Relaxed surfaces of Lu2CCl2 (R-3m)

Miller indices refer to the conventional cell with roughly a = 3.6 Å, c = 27.5 Å. A slab's termination, or an adsorbate's site, needn't be the most stable one. Unless it was free, the lattice is the bulk crystal's, which may come from another functional.

A (0001) slab (2 C, 4 Cl and 4 Lu atoms), relaxed in r2SCAN+rVV10:
10
Lattice="3.5721 0 0 -1.786 3.0935 0 0 0 30.1503" pbc="T T F"
Cl 0 0 7.525
Lu 1.786 1.031 9.252
C 0 2.062 10.542
Lu 0 0 11.832
Cl 1.786 1.031 13.557
Cl 0 2.062 16.593
Lu 0 0 18.319
C 1.786 1.031 19.608
Lu 0 2.062 20.898
Cl 0 0 22.625

A (0001) slab (3 C, 6 Cl and 6 Lu atoms), relaxed in r2SCAN+rVV10 with the first 5 atoms held:
15
Lattice="3.5721 0 0 -1.786 3.0935 0 0 0 39.0483" pbc="T T F"
Cl 0 2.062 16.518
Lu 0 0 18.236
C 1.786 1.031 19.524
Lu 0 2.062 20.812
Cl 0 0 22.53
Cl 0 0 7.481
Lu 1.786 1.031 9.208
C 0 2.062 10.497
Lu 0 0 11.785
Cl 1.786 1.031 13.508
Cl 1.786 1.031 25.54
Lu 0 2.062 27.263
C 0 0 28.551
Lu 1.786 1.031 29.84
Cl 0 2.062 31.567
